Relaxed structures from a DFT study of these cases:
- an O vacancy with added N near the interface of amorphous Al2O3 on amorphous InGaZnO4
- an O vacancy near the interface of amorphous Al2O3 on amorphous InGaZnO4

They can include metastable forms and reference structures, such as a clean host or a free molecule. Learned potentials proposed many of the starting structures, and made any amorphous part.

A periodic cell (Al52Ga20In20NO157Zn20, charge +1), relaxed in r2SCAN:
270
Lattice="11 0 0 0 11 0 0 0 25.6374" pbc="T T T"
O 7.589 9.501 0.227
Ga 8.309 3.769 0.331
O 0.292 9.933 0.258
In 2.586 3.953 0.509
Zn 6.967 0.275 0.677
Zn 3.577 0.533 0.689
O 5.724 7.199 0.677
Ga 5.703 5.31 1.098
O 8.988 5.331 1.132
In 3.594 7.52 1.077
In 9.42 9.094 1.066
O 5.862 3.238 1.182
In 10.965 6.156 1.206
O 1.404 7.73 1.151
O 3.848 5.396 1.328
O 3.103 2.198 1.644
O 9.087 2.658 1.615
Zn 10.984 2.898 1.647
O 3.353 9.807 1.603
O 0.432 0.981 1.763
Zn 1.475 9.646 1.86
O 0.943 4.457 2.19
O 5.823 0.273 2.342
O 8.803 10.612 2.465
Ga 5.787 2.107 2.564
O 9.622 7.557 2.562
O 6.393 5.549 2.894
Zn 8.451 5.812 2.986
Ga 10.375 0.311 3.092
O 4.305 7.688 3.097
Ga 2.836 2.005 3.433
Zn 8.831 2.874 3.51
O 0.384 9.721 3.506
In 4.284 9.864 3.495
O 0.998 6.693 3.696
O 7.149 2.071 3.814
O 4.585 2.672 3.883
Zn 4.978 4.68 3.992
Ga 1.318 4.851 3.979
Ga 10.71 7.983 4.004
In 7.383 10.896 4.11
O 2.909 0.34 4.16
Zn 2.83 7.102 4.191
O 9.336 4.527 4.293
In 6.028 7.299 4.319
O 1.636 2.98 4.383
O 10.089 1.453 4.504
O 6.03 9.366 4.475
O 3.185 5.185 4.561
O 7.928 6.87 5.028
Zn 1.599 10.175 5.022
O 2.916 8.785 5.111
Ga 5.697 2.38 5.482
O 8.744 10.019 5.498
O 6.153 4.185 5.551
Zn 0.072 2.944 5.653
O 10.659 8.1 5.817
O 6.588 0.859 5.91
O 0.815 4.87 5.885
In 8.23 4.955 5.987
O 5.088 6.773 6.166
In 2.759 3.992 6.344
In 9.749 0.515 6.488
O 4.098 2.257 6.542
In 8.661 8.197 6.623
O 0.807 10.705 6.717
Zn 0.25 6.465 6.76
In 3.791 8.175 6.904
Zn 2.669 0.892 7.039
O 9.677 2.599 7.039
O 1.443 2.499 7.175
O 4.146 10.312 7.22
Zn 5.602 5.327 7.428
O 9.373 6.249 7.425
O 1.71 7.585 7.628
In 6.331 10.736 7.587
O 7.381 4.404 7.835
O 7.023 8.753 7.834
Ga 0.754 9.194 7.827
O 3.946 4.434 8.002
O 8.39 0.357 8.136
In 8.051 2.507 8.496
Ga 4.361 2.648 8.489
O 6.033 1.797 8.553
O 10.075 8.966 8.615
In 0.206 3.004 8.804
O 4.134 8.237 9.006
O 3.282 1.102 9.052
Zn 8.503 5.462 9.072
Ga 3.797 10.151 9.068
O 1.908 9.716 9.257
O 5.878 6.002 9.392
O 10.902 1.063 9.514
Zn 2.241 7.58 9.648
In 6.231 8.04 9.627
O 9.393 3.748 9.671
O 5.575 10.282 9.829
In 9.319 10.871 9.978
Zn 1.595 0.447 10.066
O 1.658 3.797 10.057
Ga 9.957 7.825 10.14
O 8.28 6.984 10.307
Zn 6.07 1.26 10.424
O 4.547 3.297 10.355
O 0.477 6.872 10.41
Ga 4.693 5.156 10.494
O 8.013 1.452 10.579
O 3.186 6.293 10.809
Ga 2.89 2.889 11.165
O 9.703 9.311 11.285
In 1.226 5.255 11.62
O 2.192 1.28 11.668
In 9.133 2.8 11.739
O 3.158 9.141 11.713
Zn 4.739 10.191 11.797
O 5.178 1.007 12.071
Zn 7.512 6.202 12.12
Ga 4.146 7.336 12.092
O 5.733 8.449 12.077
O 5.365 5.761 12.223
O 10.822 3.766 12.295
O 2.889 4.084 12.536
O 7.88 4.375 12.497
O 10.161 1.034 12.705
Ga 0.967 1.22 13.024
Ga 9.745 8.911 13.085
O 8.191 7.787 13.246
Ga 2.228 9.088 13.325
O 0.486 8.244 13.408
Ga 6.197 1.226 13.51
Zn 4.321 4.612 13.628
O 3.138 7.333 13.578
O 7.859 2 13.671
O 0.732 5.55 13.703
Ga 6.605 8.58 13.791
O 1.518 10.725 13.933
Al 0.026 3.985 14.076
Al 7.695 3.842 14.176
O 6.402 10.403 14.211
O 0.928 2.476 14.337
O 5.856 3.288 14.499
Al 0.651 6.97 14.645
O 9.498 9.942 14.563
In 9.465 1.058 14.796
O 9.394 3.713 14.867
O 7.358 5.475 15.057
O 3.141 9.26 15.096
N 5.453 1.866 15.17
O 4.146 5.713 15.33
Al 3.625 7.541 15.349
O 5.731 7.711 15.257
O 10.164 7.21 15.552
Al 1.978 10.448 15.678
O 3.021 3.48 15.817
O 1.952 6.829 15.806
Al 6.336 0.129 15.864
Al 5.799 5.796 15.945
Al 8.575 6.5 16.029
Al 9.847 8.971 16.012
Al 1.389 2.539 16.091
O 0.611 4.281 16.079
Al 2.363 5.099 16.105
O 8 0.353 16.325
O 2.259 1.034 16.302
O 8.202 8.294 16.33
O 0.466 9.675 16.378
O 10.557 1.894 16.526
Al 4.558 2.915 16.453
Al 9.825 3.605 16.704
O 5.541 9.876 16.809
Al 6.55 8.334 16.937
O 5.672 4.246 16.957
O 8.924 5.179 17.183
O 8.065 2.859 17.253
O 3.989 7.699 17.3
O 6.716 6.503 17.368
Al 7.286 4.366 17.666
O 2.728 10.186 17.67
Al 7.985 1.228 17.86
O 4.313 1.944 17.888
O 2.514 5.248 17.867
Al 4.2 9.358 17.854
Al 2.641 1.086 18.146
O 1.562 2.632 18.072
Al 0.977 9.621 18.101
Al 2.745 6.915 18.349
O 10.327 3.555 18.526
O 6.519 0.602 18.629
O 1.394 7.992 18.583
O 10.213 9.146 18.617
Al 10.926 1.839 18.688
Al 1.165 4.347 18.688
O 6.78 8.589 18.712
O 0.907 0.252 18.846
O 9.369 0.889 18.86
O 0.128 5.792 18.905
Al 7.236 6.872 19.164
Al 9.471 5.098 19.25
Al 10.719 7.485 19.309
O 7.505 4.8 19.358
O 8.966 6.89 19.358
Al 5.138 1.57 19.461
O 4.566 9.391 19.634
Al 9.501 10.344 19.706
Al 6.398 10.024 19.814
O 3.37 0.935 19.872
O 3.476 6.777 19.956
O 5.97 6.447 20.341
O 6.011 2.853 20.447
O 1.896 4.29 20.374
O 0.49 1.962 20.474
O 8.005 10.231 20.539
Al 0.994 0.241 20.752
Al 6.176 4.678 20.797
Al 4.854 7.809 20.753
O 5.59 0.406 20.867
O 2.094 9.807 20.87
O 9.803 4.746 20.969
O 0.136 7.512 21.033
Al 3.779 10.53 20.951
Al 2.973 5.522 21.084
O 10.469 10.41 21.125
Al 1.329 3.043 21.513
O 6.214 8.827 21.459
O 4.405 4.618 21.643
Al 6.617 1.703 21.827
Al 1.686 8.216 21.801
Al 0.085 5.819 21.851
O 3.632 8.272 22.024
O 1.854 6.32 22.19
Al 7.606 9.65 22.161
O 8.286 2.377 22.263
O 7.208 4.898 22.311
Al 8.892 4.234 22.412
O 2.726 2.492 22.514
O 1.024 0.515 22.563
O 0.468 4.018 22.67
O 3.895 10.973 22.762
Al 4.169 3.418 22.931
Al 10.629 10.278 22.909
O 6.992 0.135 23.016
O 9.074 9.107 23.012
O 5.636 2.448 23.133
O 9.801 5.97 23.114
Al 2.5 0.892 23.33
O 0.786 8.895 23.3
O 5.041 6.456 23.623
Al 6.597 5.782 23.732
Al 4.159 7.925 23.65
Al 9.291 7.491 23.786
Al 5.366 10.847 23.757
Al 8.727 1.756 23.885
O 10.016 0.56 24.21
O 9.332 3.57 24.225
O 7.594 7.19 24.212
O 5.373 9.142 24.265
Al 0.117 3.964 24.361
O 4.077 3.506 24.698
O 2.841 8.063 24.779
O 2.172 0.55 24.985
Al 5.73 2.671 25.028
Al 1.058 8.412 25.034
O 6.714 4.628 25.115
O 5.212 0.836 25.235
O 7.518 1.975 25.187
O 1.008 5.177 25.247
Al 6.57 8.241 25.221
O 10.281 7.682 25.252
O 0.608 2.596 25.361
Al 0.467 0.762 25.523

A periodic cell (Al52Ga20In20NO157Zn20, charge +4, net moment 1 μB), relaxed in r2SCAN:
270
Lattice="11 0 0 0 11 0 0 0 25.6374" pbc="T T T"
Ga 8.256 3.755 0.103
O 7.581 9.49 0.228
O 0.283 9.925 0.246
In 2.602 3.981 0.488
O 5.7 7.209 0.61
Zn 3.523 0.557 0.687
Zn 6.842 0.169 0.764
In 9.416 9.117 1.043
O 8.999 5.23 1.145
Ga 5.692 5.332 1.067
In 3.614 7.567 1.07
O 1.439 7.747 1.144
O 5.828 3.259 1.161
In 0.019 6.178 1.223
O 3.844 5.421 1.344
Zn 0.057 2.914 1.61
O 9.103 3.028 1.64
O 0.266 1 1.709
O 3.037 2.217 1.661
O 3.304 9.871 1.657
Zn 1.435 9.649 1.855
O 0.925 4.492 2.208
O 5.744 0.302 2.412
O 9.589 7.541 2.518
O 8.71 10.638 2.463
Ga 5.745 2.149 2.552
O 6.382 5.625 2.853
Zn 8.391 5.873 2.97
Ga 10.295 0.317 3.086
O 4.3 7.763 3.098
Ga 2.818 2.052 3.46
O 0.309 9.741 3.485
Zn 8.812 2.933 3.577
In 4.193 9.939 3.558
O 0.96 6.735 3.676
O 7.134 2.106 3.774
O 4.568 2.73 3.878
Zn 4.929 4.769 3.923
Ga 1.285 4.901 3.99
Ga 10.644 7.99 3.987
In 7.316 10.958 4.139
Zn 2.798 7.153 4.157
O 2.84 0.427 4.296
O 9.304 4.623 4.266
In 5.994 7.41 4.318
O 1.614 3.039 4.384
O 10.033 1.49 4.481
O 3.152 5.247 4.557
O 5.924 9.49 4.61
O 7.899 7.004 4.991
Zn 1.479 10.197 5.034
O 2.83 8.836 5.086
Ga 5.702 2.5 5.465
O 6.135 4.304 5.473
O 8.645 10.074 5.54
Zn 0.094 2.942 5.634
O 10.597 8.145 5.793
O 0.781 4.914 5.9
In 8.183 5.105 5.923
O 6.731 1.085 6.025
O 5.047 6.872 6.146
In 2.728 4.071 6.351
In 9.68 0.541 6.485
O 4.123 2.361 6.537
In 8.627 8.252 6.646
Zn 0.216 6.525 6.747
O 0.694 10.747 6.732
Zn 2.714 0.955 6.912
In 3.739 8.263 6.871
O 9.713 2.605 7.014
O 1.444 2.501 7.15
O 4.105 10.411 7.175
Zn 5.543 5.43 7.381
O 9.334 6.308 7.419
O 1.655 7.675 7.613
In 6.291 10.801 7.57
O 7.329 4.508 7.743
O 7.014 8.846 7.855
Ga 0.7 9.267 7.865
O 3.912 4.524 8.005
In 7.959 2.599 8.223
O 8.357 0.477 8.27
Ga 4.303 2.73 8.486
O 6.011 1.904 8.578
O 10.022 9.042 8.668
In 0.166 2.991 8.763
O 3.226 1.189 9.041
Zn 8.42 5.502 9.042
O 4.073 8.334 8.97
Ga 3.731 10.259 9.029
O 5.872 6.084 9.332
O 1.851 9.827 9.273
O 9.237 3.653 9.599
Zn 2.227 7.611 9.586
In 6.174 8.125 9.615
O 5.51 10.369 9.759
O 10.741 1.246 9.895
O 1.623 3.829 9.972
In 9.245 10.832 10.048
Zn 1.515 0.535 10.092
Ga 9.936 7.849 10.171
O 4.51 3.355 10.342
O 8.284 6.985 10.301
Zn 5.975 1.331 10.369
Ga 4.692 5.213 10.433
O 0.476 6.915 10.361
O 3.202 6.369 10.76
Ga 2.842 2.939 11.13
O 7.87 1.092 11.24
O 9.742 9.307 11.359
In 1.215 5.325 11.538
In 9.307 2.731 11.571
O 2.194 1.324 11.695
O 3.155 9.17 11.76
Zn 4.678 10.286 11.797
Zn 7.52 6.136 12.032
Ga 4.172 7.468 11.982
O 5.774 8.537 11.97
O 5.28 1.014 12.092
O 5.408 5.845 12.13
O 10.914 3.766 12.207
O 8.014 4.297 12.393
O 2.821 4.182 12.452
Ga 6.889 0.961 12.936
O 10.168 1.154 12.912
Ga 1.019 1.242 13.107
O 8.248 7.701 13.225
Ga 9.786 8.859 13.155
O 0.549 8.211 13.436
Ga 2.23 9.096 13.366
Zn 3.962 5.186 13.497
O 3.293 7.237 13.554
O 0.789 5.553 13.691
Ga 6.659 8.502 13.693
O 7.75 2.127 14.047
Al 0.159 3.96 13.962
O 6.612 10.383 14.044
O 1.557 10.739 13.986
Al 8.034 3.926 14.091
O 5.203 2.031 14.409
O 1.122 2.555 14.358
O 9.557 9.893 14.634
Al 0.689 6.938 14.681
In 9.488 1.011 14.939
O 9.613 3.798 14.851
O 7.425 5.398 14.97
O 3.178 9.222 15.063
O 5.793 7.659 15.178
O 4.196 5.686 15.366
Al 3.691 7.524 15.373
N 5.291 1.575 15.543
O 10.222 7.18 15.597
Al 2.053 10.433 15.73
Al 6.38 10.924 15.74
O 2.021 6.8 15.795
O 3.072 3.478 15.912
Al 5.878 5.751 15.859
Al 8.631 6.463 16.026
Al 1.462 2.525 16.146
Al 9.907 8.935 16.118
Al 2.397 5.088 16.193
O 7.968 0.27 16.343
O 0.71 4.276 16.277
O 8.24 8.238 16.334
O 2.361 1.023 16.354
O 0.548 9.646 16.396
O 10.636 1.88 16.508
Al 4.499 2.955 16.713
Al 9.94 3.604 16.715
O 5.58 9.759 16.747
O 5.798 4.141 16.779
Al 6.592 8.253 16.937
O 8.947 5.115 17.141
O 8.118 2.764 17.228
O 6.741 6.432 17.31
O 4.04 7.668 17.31
Al 7.36 4.274 17.626
O 2.796 10.141 17.686
Al 7.94 1.153 17.881
O 2.615 5.23 17.939
Al 4.279 9.319 17.885
O 4.267 2.022 18.123
O 1.577 2.573 18.134
Al 1.043 9.567 18.122
Al 2.648 1.032 18.247
Al 2.824 6.898 18.408
O 10.32 3.496 18.55
O 10.23 9.08 18.539
O 1.431 7.929 18.586
O 6.471 0.529 18.664
Al 10.925 1.797 18.726
Al 1.197 4.315 18.664
O 6.786 8.519 18.708
O 9.375 0.812 18.822
O 0.931 0.206 18.852
O 0.137 5.73 18.878
Al 7.258 6.8 19.141
O 7.508 4.737 19.317
Al 9.492 5.032 19.276
O 8.984 6.823 19.324
Al 10.738 7.415 19.274
Al 5.12 1.47 19.591
O 4.613 9.339 19.665
Al 9.522 10.267 19.67
Al 6.421 9.968 19.847
O 3.391 0.766 19.975
O 3.528 6.76 20.02
O 6.01 6.395 20.336
O 1.899 4.273 20.379
O 0.486 1.91 20.501
O 6.011 2.826 20.462
O 8.041 10.15 20.526
Al 0.995 0.192 20.76
Al 6.186 4.639 20.787
Al 4.921 7.751 20.8
O 2.008 9.7 20.826
O 5.704 0.365 20.976
O 9.801 4.686 20.991
O 0.126 7.443 21.001
Al 3.707 10.296 21.046
Al 2.991 5.48 21.105
O 10.466 10.359 21.105
Al 1.326 3.023 21.508
O 6.266 8.778 21.495
O 4.421 4.565 21.657
Al 6.636 1.731 21.79
Al 1.64 8.157 21.779
Al 0.102 5.775 21.851
O 3.673 8.417 21.986
O 1.893 6.33 22.192
Al 7.659 9.604 22.161
O 8.279 2.328 22.278
O 7.207 4.848 22.302
Al 8.885 4.164 22.428
O 2.715 2.446 22.504
O 1.033 0.424 22.569
O 0.521 4.03 22.672
O 3.891 10.948 22.794
Al 4.166 3.345 22.914
Al 10.638 10.213 22.887
O 9.104 9.066 23.021
O 7.157 0.126 23.13
O 9.854 5.978 23.112
O 5.615 2.322 23.151
Al 2.489 0.864 23.333
O 0.772 8.823 23.295
O 5.066 6.556 23.475
Al 4.178 8.02 23.621
Al 6.585 5.806 23.665
Al 5.4 10.915 23.735
Al 8.499 1.391 23.799
Al 9.327 7.463 23.793
O 9.978 0.478 24.183
O 9.322 3.675 24.192
O 7.619 7.165 24.212
O 5.417 9.199 24.238
Al 0.096 3.989 24.345
O 4.076 3.487 24.68
O 2.874 8.115 24.773
O 2.134 0.565 24.991
Al 5.697 2.644 25.045
Al 1.076 8.404 25.027
O 6.664 4.657 25.071
O 7.525 1.977 25.205
Al 6.581 8.242 25.171
O 5.214 0.822 25.279
O 0.548 2.594 25.33
O 1.019 5.172 25.261
O 10.281 7.65 25.292
Al 0.406 0.762 25.469

A periodic cell (Al52Ga20In20NO157Zn20, charge +2, net moment 1 μB), relaxed in r2SCAN:
270
Lattice="11 0 0 0 11 0 0 0 25.6374" pbc="T T T"
O 7.586 9.501 0.237
Ga 8.305 3.774 0.328
O 0.293 9.935 0.255
In 2.588 3.96 0.508
O 5.701 7.191 0.631
Zn 6.994 0.282 0.708
Zn 3.585 0.539 0.7
In 9.423 9.105 1.048
Ga 5.702 5.314 1.079
O 8.979 5.341 1.118
In 3.593 7.526 1.075
O 5.88 3.26 1.178
In 10.961 6.164 1.202
O 1.412 7.737 1.155
O 3.849 5.397 1.342
O 9.102 2.667 1.607
Zn 10.996 2.913 1.647
O 3.341 9.835 1.636
O 3.127 2.208 1.655
O 0.444 0.993 1.759
Zn 1.466 9.658 1.854
O 0.943 4.478 2.186
O 5.816 0.292 2.367
O 8.774 10.653 2.419
O 9.616 7.577 2.545
Ga 5.758 2.132 2.554
O 6.391 5.581 2.87
Zn 8.443 5.839 2.961
Ga 10.348 0.338 3.057
O 4.304 7.714 3.087
Ga 2.835 2.026 3.439
Zn 8.821 2.911 3.487
O 0.356 9.749 3.487
In 4.254 9.892 3.525
O 0.98 6.712 3.7
O 7.132 2.127 3.796
O 4.578 2.715 3.88
Zn 4.959 4.722 3.948
Ga 1.306 4.874 3.975
Ga 10.696 8.008 3.985
In 7.353 10.927 4.069
O 2.912 0.393 4.25
Zn 2.816 7.124 4.158
O 9.356 4.556 4.27
In 6.026 7.333 4.289
O 1.628 3.011 4.361
O 10.076 1.483 4.47
O 6.003 9.401 4.509
O 3.177 5.216 4.554
O 7.934 6.902 4.971
Zn 1.552 10.197 5.006
O 2.878 8.81 5.08
Ga 5.737 2.442 5.448
O 8.73 10.033 5.424
O 6.159 4.254 5.519
Zn 0.091 2.949 5.619
O 10.657 8.141 5.801
O 6.638 0.923 5.889
O 0.82 4.886 5.897
In 8.236 5 5.944
O 5.089 6.812 6.137
In 2.775 4.034 6.337
In 9.725 0.528 6.414
O 4.151 2.324 6.53
In 8.648 8.223 6.552
Zn 0.246 6.497 6.727
O 0.762 10.736 6.699
Zn 2.747 0.923 6.916
In 3.78 8.203 6.856
O 9.729 2.597 7.025
O 1.492 2.485 7.12
O 4.14 10.355 7.149
Zn 5.612 5.345 7.366
O 9.363 6.302 7.385
In 6.335 10.765 7.52
O 1.697 7.63 7.599
O 7.404 4.426 7.792
O 7.032 8.792 7.758
Ga 0.745 9.238 7.803
O 3.957 4.483 8.004
O 8.402 0.391 8.095
In 8.081 2.539 8.439
O 6.059 1.846 8.506
Ga 4.373 2.686 8.482
O 10.078 9.031 8.63
In 0.247 3.004 8.728
O 3.3 1.13 9.03
Zn 8.511 5.505 9.019
O 4.123 8.287 8.959
Ga 3.793 10.205 8.994
O 1.907 9.765 9.236
O 5.891 6.044 9.32
In 6.235 8.078 9.534
O 9.435 3.795 9.601
Zn 2.227 7.616 9.582
O 10.894 1.174 9.688
O 5.594 10.291 9.735
In 9.347 10.861 9.902
O 1.677 3.826 9.982
Zn 1.619 0.493 10.064
Ga 9.946 7.87 10.134
Zn 6.146 1.247 10.319
O 4.535 3.344 10.339
O 8.271 7.031 10.256
Ga 4.675 5.207 10.4
O 0.465 6.91 10.363
O 8.072 1.453 10.577
O 3.191 6.368 10.754
Ga 2.878 2.929 11.145
O 9.721 9.348 11.296
In 1.197 5.293 11.524
In 9.276 2.828 11.585
O 2.19 1.321 11.692
O 3.145 9.179 11.749
Zn 4.724 10.236 11.714
O 5.299 0.989 11.951
Zn 7.47 6.24 12.015
Ga 4.159 7.464 11.984
O 5.751 8.537 12.045
O 5.384 5.851 12.117
O 10.944 3.722 12.253
O 8.028 4.423 12.383
O 2.825 4.177 12.464
O 10.111 1.153 12.853
Ga 0.965 1.261 13.068
Ga 9.747 8.914 13.088
O 8.19 7.788 13.222
Ga 6.301 1.166 13.402
O 0.511 8.257 13.412
Ga 2.212 9.129 13.352
Zn 3.959 5.189 13.499
O 0.739 5.583 13.645
O 3.264 7.256 13.555
Ga 6.604 8.582 13.764
O 7.696 2.2 13.94
Al 0.158 3.983 14.028
O 1.509 10.758 13.978
Al 7.988 3.996 14.065
O 6.434 10.43 14.212
O 1.094 2.535 14.351
O 5.008 1.967 14.475
Al 0.653 6.964 14.636
O 9.495 9.934 14.572
O 9.552 3.801 14.83
In 9.397 1.054 14.876
O 7.377 5.436 14.983
O 3.107 9.226 15.081
O 5.754 7.673 15.229
O 4.152 5.697 15.369
Al 3.634 7.529 15.379
O 10.171 7.206 15.535
N 5.265 1.547 15.737
Al 1.983 10.448 15.731
O 1.963 6.797 15.775
Al 5.828 5.777 15.891
Al 6.295 10.975 15.937
O 3.029 3.48 15.953
Al 8.6 6.485 16.018
Al 9.85 8.964 16.021
Al 1.421 2.527 16.134
O 0.65 4.288 16.148
Al 2.352 5.088 16.186
O 8.212 8.26 16.343
O 7.967 0.274 16.366
O 2.286 1.021 16.389
O 0.465 9.661 16.409
O 10.573 1.896 16.476
Al 4.486 2.935 16.714
Al 9.884 3.608 16.699
O 5.75 4.185 16.818
O 5.529 9.722 16.849
Al 6.573 8.258 16.982
O 8.926 5.146 17.136
O 8.095 2.803 17.223
O 6.72 6.445 17.342
O 3.961 7.647 17.321
Al 7.326 4.31 17.629
O 2.728 10.14 17.703
Al 7.936 1.193 17.884
O 2.528 5.236 17.936
Al 4.189 9.291 17.91
O 1.514 2.604 18.13
Al 0.972 9.584 18.14
O 4.19 2.101 18.195
Al 2.602 1.061 18.26
Al 2.753 6.891 18.425
O 10.292 3.525 18.541
O 6.443 0.566 18.627
O 1.382 7.945 18.602
Al 1.164 4.321 18.726
O 6.798 8.518 18.748
O 10.212 9.111 18.652
Al 10.896 1.824 18.753
O 0.89 0.23 18.868
O 9.347 0.861 18.86
O 0.117 5.749 18.922
Al 7.239 6.801 19.179
O 7.502 4.741 19.331
Al 9.469 5.046 19.291
Al 10.705 7.441 19.328
O 8.963 6.829 19.362
Al 5.093 1.506 19.602
O 4.577 9.319 19.668
Al 9.498 10.323 19.727
Al 6.391 9.97 19.846
O 3.312 0.789 19.996
O 3.488 6.754 20.022
O 5.973 6.376 20.345
O 1.888 4.272 20.412
O 0.474 1.937 20.515
O 6.032 2.797 20.507
O 8 10.213 20.549
Al 1.011 0.211 20.772
Al 6.175 4.616 20.817
Al 4.895 7.748 20.804
O 5.612 0.341 20.925
O 2.013 9.707 20.856
O 9.799 4.701 21.002
Al 3.724 10.339 21.048
Al 2.979 5.485 21.129
O 0.104 7.452 21.056
O 10.456 10.419 21.148
Al 1.328 3.015 21.545
O 6.256 8.763 21.481
O 4.408 4.565 21.656
Al 1.639 8.175 21.815
Al 6.646 1.654 21.866
Al 0.088 5.776 21.882
O 3.661 8.378 22.014
O 1.872 6.325 22.217
Al 7.621 9.629 22.18
O 8.297 2.357 22.29
O 7.206 4.874 22.318
Al 8.88 4.207 22.442
O 2.726 2.47 22.538
O 1.05 0.47 22.577
O 0.495 4.021 22.692
O 3.894 10.944 22.809
Al 4.178 3.373 22.946
Al 10.631 10.265 22.924
O 9.088 9.094 23.031
O 7.024 0.115 23.052
O 9.803 5.94 23.142
O 5.635 2.39 23.159
O 0.775 8.868 23.31
Al 2.51 0.875 23.353
O 5.042 6.499 23.511
Al 4.167 7.97 23.646
Al 6.583 5.795 23.711
Al 9.297 7.473 23.795
Al 5.382 10.867 23.783
Al 8.738 1.742 23.909
O 10.034 0.558 24.224
O 9.341 3.558 24.238
O 7.592 7.189 24.207
O 5.385 9.158 24.277
Al 0.118 3.978 24.377
O 4.089 3.508 24.707
O 2.849 8.075 24.777
O 2.177 0.552 25.008
Al 5.74 2.669 25.04
Al 1.062 8.407 25.04
O 6.702 4.637 25.093
O 7.526 1.977 25.205
O 1.016 5.193 25.249
Al 6.579 8.248 25.217
O 5.228 0.839 25.272
O 10.285 7.676 25.26
O 0.628 2.609 25.366
Al 0.474 0.771 25.527
